Relaxed crystal structures

Cu2ZrRuO6 (C2/m), relaxed in r2SCAN:
{"group": "C2/m", "cell": {"a": 28.631, "b": 3.169, "c": 5.529, "beta": 100.83}, "sites": [["Cu", "4i", 0.106, 0, 0.7685], ["Cu", "4i", 0.3825, 0, 0.718], ["Zr", "4i", 0.256, 0, 0.2559], ["Ru", "2a", 0, 0, 0], ["Ru", "2d", 0, 0.5, 0.5], ["O", "4i", 0.0335, 0, 0.6944], ["O", "4i", 0.1212, 0, 0.4532], ["O", "4i", 0.2134, 0, 0.8947], ["O", "4i", 0.2835, 0, 0.6272], ["O", "4i", 0.3832, 0, 0.0501], ["O", "4i", 0.4694, 0, 0.7982]]}

Cu2ZrRuO6 (Ibca), relaxed in r2SCAN:
{"group": "Ibca", "cell": {"a": 9.593, "b": 9.71, "c": 9.696}, "sites": [["Ru", "8b", 0.25, 0.25, 0.25], ["Zr", "8c", 0.96, 0, 0.25], ["Cu", "8d", 0.25, 0.9713, 0], ["Cu", "8e", 0, 0.25, 0.9792], ["O", "16f", 0.3795, 0.1552, 0.3881], ["O", "16f", 0.4018, 0.3651, 0.1653], ["O", "16f", 0.1876, 0.3933, 0.3724]]}

Cu2ZrRuO6 (P1), relaxed in r2SCAN:
{"group": "P1", "cell": {"a": 4.745, "b": 3.222, "c": 14.542, "alpha": 90.09, "beta": 87.64, "gamma": 89.61}, "sites": [["Zr", "1a", 0, 0, 0], ["Zr", "1a", 0.4851, 0.5017, 0.17], ["Ru", "1a", -0.034, 0.0065, 0.3298], ["Ru", "1a", 0.4425, 0.4826, 0.473], ["Cu", "1a", -0.0994, 0.1699, 0.6331], ["Cu", "1a", 0.3819, 0.7333, 0.6497], ["Cu", "1a", 0.9159, 0.6657, 0.8169], ["Cu", "1a", 0.4343, 0.205, 0.8239], ["O", "1a", 0.7043, -0.0024, 0.9032], ["O", "1a", 0.1821, 0.4942, 0.9167], ["O", "1a", 0.8257, 0.4977, 0.0701], ["O", "1a", 0.3211, 0.0017, 0.098], ["O", "1a", 0.6716, -0.0004, 0.2372], ["O", "1a", 0.1458, 0.5005, 0.2661], ["O", "1a", 0.78, 0.4984, 0.3901], ["O", "1a", 0.2786, 0.0017, 0.4114], ["O", "1a", 0.6018, 0.0029, 0.545], ["O", "1a", 0.1295, 0.5345, 0.561], ["O", "1a", 0.6663, -0.0904, 0.7275], ["O", "1a", 0.1643, 0.3683, 0.7331]]}

Cu2ZrRuO6 (P1), relaxed in r2SCAN:
{"group": "P1", "cell": {"a": 4.727, "b": 3.216, "c": 57.954, "alpha": 89.98, "beta": 88.42, "gamma": 89.92}, "sites": [["Zr", "1a", 0, 0, 0], ["Zr", "1a", 0.4948, 0.4987, 0.0429], ["Zr", "1a", 0.9795, -0.002, 0.086], ["Zr", "1a", 0.4659, 0.4978, 0.1292], ["Zr", "1a", 0.9512, -0.0025, 0.1723], ["Zr", "1a", 0.4364, 0.4972, 0.2155], ["Zr", "1a", 0.9216, -0.0031, 0.2587], ["Zr", "1a", 0.4052, 0.4969, 0.3018], ["Ru", "1a", 0.8914, 0.0011, 0.3422], ["Ru", "1a", 0.3756, 0.492, 0.3787], ["Ru", "1a", 0.8644, -0.0104, 0.415], ["Ru", "1a", 0.352, 0.487, 0.4514], ["Ru", "1a", 0.8391, -0.016, 0.4877], ["Ru", "1a", 0.3267, 0.4719, 0.5242], ["Ru", "1a", 0.8151, -0.0079, 0.5608], ["Ru", "1a", 0.2994, 0.4633, 0.597], ["Cu", "1a", 0.7586, 0.157, 0.6376], ["Cu", "1a", 0.2432, 0.7167, 0.6414], ["Cu", "1a", 0.7803, 0.6605, 0.6843], ["Cu", "1a", 0.2865, 0.1682, 0.6847], ["Cu", "1a", 0.8042, 0.1649, 0.7296], ["Cu", "1a", 0.3056, 0.6662, 0.7296], ["Cu", "1a", 0.8234, 0.6637, 0.7747], ["Cu", "1a", 0.3253, 0.1637, 0.7747], ["Cu", "1a", 0.8423, 0.1629, 0.8198], ["Cu", "1a", 0.3441, 0.6632, 0.8198], ["Cu", "1a", 0.862, 0.6632, 0.8649], ["Cu", "1a", 0.3639, 0.1634, 0.8649], ["Cu", "1a", 0.8848, 0.1606, 0.91], ["Cu", "1a", 0.384, 0.664, 0.9101], ["Cu", "1a", 0.9069, 0.665, 0.9543], ["Cu", "1a", 0.4212, 0.1962, 0.9557], ["O", "1a", 0.8276, 0.4963, 0.0178], ["O", "1a", 0.3202, -0.0008, 0.0251], ["O", "1a", 0.6866, -0.002, 0.0595], ["O", "1a", 0.1843, 0.4979, 0.0692], ["O", "1a", 0.775, 0.4982, 0.1023], ["O", "1a", 0.2712, -0.0018, 0.1127], ["O", "1a", 0.6628, -0.0026, 0.1453], ["O", "1a", 0.159, 0.4973, 0.156], ["O", "1a", 0.7433, 0.4977, 0.1885], ["O", "1a", 0.2401, -0.0024, 0.1992], ["O", "1a", 0.6343, -0.0032, 0.2316], ["O", "1a", 0.1299, 0.4967, 0.2423], ["O", "1a", 0.7151, 0.4971, 0.2748], ["O", "1a", 0.2152, -0.0028, 0.2853], ["O", "1a", 0.6007, -0.0041, 0.3182], ["O", "1a", 1.0741, 0.4984, 0.3268], ["O", "1a", 0.7021, 0.4941, 0.3568], ["O", "1a", 0.1995, -0.0017, 0.3637], ["O", "1a", 0.5512, -0.0113, 0.3935], ["O", "1a", 1.0491, 0.4941, 0.4], ["O", "1a", 0.6793, 0.4854, 0.43], ["O", "1a", 0.1773, -0.0089, 0.4364], ["O", "1a", 0.5266, -0.0174, 0.4664], ["O", "1a", 1.0241, 0.487, 0.4728], ["O", "1a", 0.6539, 0.4795, 0.5028], ["O", "1a", 0.152, -0.0182, 0.5093], ["O", "1a", 0.502, -0.0194, 0.5393], ["O", "1a", 0.9991, 0.482, 0.5457], ["O", "1a", 0.6326, 0.4805, 0.5762], ["O", "1a", 1.1333, -0.0187, 0.5816], ["O", "1a", 0.4614, -0.0154, 0.6154], ["O", "1a", 0.9892, 0.5153, 0.6191], ["O", "1a", 0.5277, 0.8938, 0.6616], ["O", "1a", 1.0183, 0.3644, 0.6623], ["O", "1a", 0.5449, -0.0515, 0.707], ["O", "1a", 1.0442, 0.452, 0.7071], ["O", "1a", 0.5651, 0.882, 0.7521], ["O", "1a", 1.065, 0.3806, 0.7521], ["O", "1a", 0.5837, -0.0544, 0.7973], ["O", "1a", 0.0837, 0.4467, 0.7973], ["O", "1a", 0.6029, 0.8801, 0.8423], ["O", "1a", 0.103, 0.3791, 0.8424], ["O", "1a", 0.6234, -0.0521, 0.8874], ["O", "1a", 0.1233, 0.4479, 0.8875], ["O", "1a", 0.6416, 0.8835, 0.9322], ["O", "1a", 0.1493, 0.37, 0.9329], ["O", "1a", 0.6984, -0.0002, 0.9759], ["O", "1a", 0.1788, 0.4966, 0.9792]]}

Cu2ZrRuO6 (P1), relaxed in r2SCAN:
{"group": "P1", "cell": {"a": 5.777, "b": 5.35, "c": 6.013, "alpha": 56.83, "beta": 50, "gamma": 56.5}, "sites": [["Cu", "1a", 0.37, 0.34, 0.35], ["Cu", "1a", 0.6539, 0.6594, 0.6423], ["Zr", "1a", 0.1468, 0.1708, 0.1389], ["Ru", "1a", 0.863, 0.8488, 0.8337], ["O", "1a", 0.5709, 0.9941, 0.1814], ["O", "1a", 0.2472, 0.6012, 0.8789], ["O", "1a", 0.9667, 0.2544, 0.5481], ["O", "1a", 0.4829, 0.0215, 0.7678], ["O", "1a", 0.7551, 0.4409, 0.098], ["O", "1a", 0.0677, 0.7318, 0.4609]]}

Cu2ZrRuO6 (P21), relaxed in r2SCAN:
{"group": "P2_1", "cell": {"a": 3.216, "b": 4.775, "c": 14.538, "beta": 92.66}, "sites": [["Cu", "2a", 0.0036, 0, 0.0991], ["Cu", "2a", 0.4255, 0.5172, 0.0791], ["Zr", "2a", 0.2334, 0.9736, 0.4147], ["Ru", "2a", 0.2918, 0.9768, 0.7436], ["O", "2a", 0.1777, 0.3105, 0.1844], ["O", "2a", 0.2113, 0.2282, 0.0002], ["O", "2a", 0.2117, 0.6352, 0.322], ["O", "2a", 0.2533, 0.2881, 0.5173], ["O", "2a", 0.2819, 0.6609, 0.6552], ["O", "2a", 0.3568, 0.2788, 0.8297]]}

Cu2ZrRuO6 (P2/m), relaxed in r2SCAN:
{"group": "P2/m", "cell": {"a": 6.525, "b": 3.199, "c": 6.262, "beta": 113.7}, "sites": [["Zr", "1a", 0, 0, 0], ["Ru", "1e", 0.5, 0.5, 0], ["Cu", "1f", 0, 0.5, 0.5], ["Cu", "1h", 0.5, 0.5, 0.5], ["O", "2m", 0.3305, 0, 0.0364], ["O", "2n", 0.0609, 0.5, 0.2318], ["O", "2n", 0.6679, 0.5, 0.3265]]}

Cu2ZrTiO6 (C2/c), relaxed in r2SCAN:
{"group": "C2/c", "cell": {"a": 13.531, "b": 9.699, "c": 9.52, "beta": 134.01}, "sites": [["Cu", "4e", 0, 0.2289, 0.25], ["Cu", "4e", 0, 0.7311, 0.25], ["Cu", "8f", 0.2238, 0.2618, 0.766], ["Zr", "8f", 0.2479, 0.491, 0.5397], ["Ti", "4a", 0, 0, 0], ["Ti", "4b", 0, 0.5, 0], ["O", "8f", 0.0853, 0.3715, 0.446], ["O", "8f", 0.0956, 0.1336, 0.7316], ["O", "8f", 0.1088, 0.0845, 0.4554], ["O", "8f", 0.1173, 0.407, 0.7667], ["O", "8f", 0.1478, 0.3849, 0.0962], ["O", "8f", 0.1492, 0.1184, 0.1969]]}

Cu2ZrRuO6 (Ibca), relaxed in r2SCAN+U:
{"group": "Ibca", "cell": {"a": 9.656, "b": 9.722, "c": 9.676}, "sites": [["Ru", "8b", 0.25, 0.25, 0.25], ["Zr", "8c", 0.9599, 0, 0.25], ["Cu", "8d", 0.25, 0.9701, 0], ["Cu", "8e", 0, 0.25, 0.9774], ["O", "16f", 0.3807, 0.1543, 0.3881], ["O", "16f", 0.4012, 0.3669, 0.1657], ["O", "16f", 0.185, 0.3921, 0.374]]}

Cu2ZrRuO6 (Pmn21), relaxed in r2SCAN:
{"group": "Pmn2_1", "cell": {"a": 5.454, "b": 7.941, "c": 10.068}, "sites": [["Cu", "2a", 0, 0.0968, 0], ["Cu", "2a", 0, 0.1144, 0.4102], ["Cu", "2a", 0, 0.6035, 0.8574], ["Cu", "2a", 0, 0.6188, 0.4339], ["Zr", "2a", 0, 0.3806, 0.1896], ["Zr", "2a", 0, 0.8762, 0.6579], ["Ru", "4b", 0.224, 0.2533, 0.6739], ["O", "2a", 0, 0.1067, 0.7842], ["O", "2a", 0, 0.3762, 0.5616], ["O", "2a", 0, 0.6172, 0.0769], ["O", "2a", 0, 0.8454, 0.2648], ["O", "4b", 0.2304, 0.052, 0.5478], ["O", "4b", 0.242, 0.5487, 0.3007], ["O", "4b", 0.2444, 0.2196, 0.2987], ["O", "4b", 0.2475, 0.7219, 0.5477]]}
